Relaxed surfaces of LiBiSe2 (Fd-3m)

Miller indices refer to the conventional cell with roughly a = 11.6 Å. A slab's termination, or an adsorbate's site, needn't be the most stable one. Unless it was free, the lattice is the bulk crystal's, which may come from another functional.

A (100) slab (8 Bi, 8 Li and 16 Se atoms), relaxed in r2SCAN with the first 16 atoms held:
32
Lattice="8.1999 0 0 0 8.1999 0 0 0 23.2493" pbc="T T F"
Se 0.065 0 10.129
Se 4.035 0 10.129
Li 2.05 2.05 10.175
Bi 6.15 2.05 10.175
Se 0.065 4.1 10.221
Se 4.035 4.1 10.221
Li 2.05 6.15 10.175
Bi 6.15 6.15 10.175
Se 2.05 2.115 13.028
Se 2.05 6.085 13.028
Bi 0 0 13.074
Bi 4.1 0 13.074
Se 6.15 2.115 13.12
Li 0 4.1 13.074
Li 4.1 4.1 13.074
Se 6.15 6.085 13.12
Se 6.15 1.963 7.333
Se 6.15 6.237 7.333
Bi 0.118 4.1 7.443
Bi 3.982 4.1 7.443
Li 4.224 0 7.526
Li 8.076 0 7.526
Se 2.05 2.038 7.464
Se 2.05 6.162 7.464
Li 6.15 1.926 15.723
Li 6.15 6.274 15.723
Bi 2.05 2.168 15.806
Se 4.112 4.1 15.786
Se 8.188 4.1 15.786
Bi 2.05 6.032 15.806
Se 4.187 0 15.916
Se 8.113 0 15.916

A (210) slab (16 Bi, 16 Li and 32 Se atoms), relaxed in r2SCAN with the first 32 atoms held:
64
Lattice="11.5964 0 0 -5.7982 12.9652 0 0 0 23.6591" pbc="T T F"
Se 5.752 7.759 9.823
Se 2.945 1.235 9.905
Bi 0 1.297 9.885
Li 5.798 1.297 9.885
Se 8.651 1.358 9.864
Bi -2.899 7.779 9.885
Se 0.046 7.8 9.946
Li 2.899 7.779 9.885
Se 5.844 3.869 11.12
Se -0.046 3.91 11.243
Bi 2.899 3.89 11.181
Li 8.697 3.89 11.181
Se 2.853 10.31 11.202
Se -2.853 10.434 11.161
Li 0 10.372 11.181
Bi 5.798 10.372 11.181
Se -0.046 12.945 12.416
Se 0.046 0.021 12.54
Li 2.899 0 12.478
Bi 8.697 0 12.478
Se -2.853 6.421 12.498
Li 0 6.483 12.478
Se 2.853 6.544 12.457
Bi 5.798 6.483 12.478
Se 0.046 9.055 13.713
Se 2.853 2.531 13.795
Li 0 2.593 13.774
Bi 5.798 2.593 13.774
Se 8.743 2.655 13.754
Bi -2.899 9.076 13.774
Li 2.899 9.076 13.774
Se 5.752 9.096 13.836
Se -0.266 2.529 7.313
Se -2.91 9.112 7.36
Se 5.924 2.471 7.477
Bi 3.321 2.566 7.482
Se 3.009 8.945 7.47
Bi -0.152 9.091 7.542
Li 8.686 2.774 7.736
Li 5.604 9.212 7.709
Se 3.042 5.06 8.482
Bi -0.229 4.904 8.618
Bi 2.865 11.361 8.605
Se -0.027 11.511 8.631
Se 5.879 11.66 8.587
Li 5.833 4.75 8.674
Se 8.649 5.132 8.709
Li -3.009 11.269 8.73
Li 8.588 5.586 14.929
Se -2.947 11.722 14.95
Se -0.027 5.344 15.028
Bi -0.229 11.95 15.041
Li 5.833 12.105 14.985
Se 5.879 5.195 15.072
Bi 2.865 5.494 15.054
Se 3.042 11.795 15.178
Li 2.888 1.116 15.923
Li 5.604 7.643 15.95
Bi -0.152 7.764 16.118
Bi 9.119 1.324 16.177
Se 0.126 1.419 16.183
Se 3.009 7.91 16.189
Se 5.532 1.361 16.346
Se -2.91 7.743 16.299

A (110) slab (12 Bi, 12 Li and 24 Se atoms), relaxed in r2SCAN with the first 24 atoms held:
48
Lattice="8.1999 0 0 0 11.5964 0 0 0 26.89" pbc="T T F"
Se 2.05 5.752 11.33
Se 6.15 5.844 11.33
Li 2.05 2.899 11.395
Bi 6.15 2.899 11.395
Bi 2.05 8.697 11.395
Li 6.15 8.697 11.395
Se 2.05 0.046 11.46
Se 6.15 11.55 11.46
Li 0 0 13.445
Li 4.1 0 13.445
Se 0.065 2.853 13.445
Se 4.035 2.853 13.445
Bi 0 5.798 13.445
Bi 4.1 5.798 13.445
Se 4.165 8.743 13.445
Se 8.135 8.743 13.445
Se 2.05 0.046 15.43
Se 6.15 11.55 15.43
Li 2.05 2.899 15.495
Bi 6.15 2.899 15.495
Bi 2.05 8.697 15.495
Li 6.15 8.697 15.495
Se 2.05 5.752 15.56
Se 6.15 5.844 15.56
Se 2.05 0.312 7.318
Se 2.05 5.682 7.408
Bi 2.05 8.305 7.482
Li 2.05 2.963 7.792
Li 0.323 5.802 9.343
Li 3.777 5.802 9.343
Se 0.026 8.592 9.282
Se 4.074 8.592 9.282
Bi 0.143 0.229 9.356
Bi 3.957 0.229 9.356
Se 0.057 2.938 9.43
Se 4.043 2.938 9.43
Bi 0.143 0.229 17.534
Bi 3.957 0.229 17.534
Se 0.057 2.938 17.46
Se 4.043 2.938 17.46
Li 0.323 5.802 17.546
Li 3.777 5.802 17.546
Se 0.026 8.592 17.608
Se 4.074 8.592 17.608
Li 2.05 2.963 19.098
Bi 2.05 8.305 19.408
Se 2.05 5.682 19.482
Se 2.05 0.312 19.572
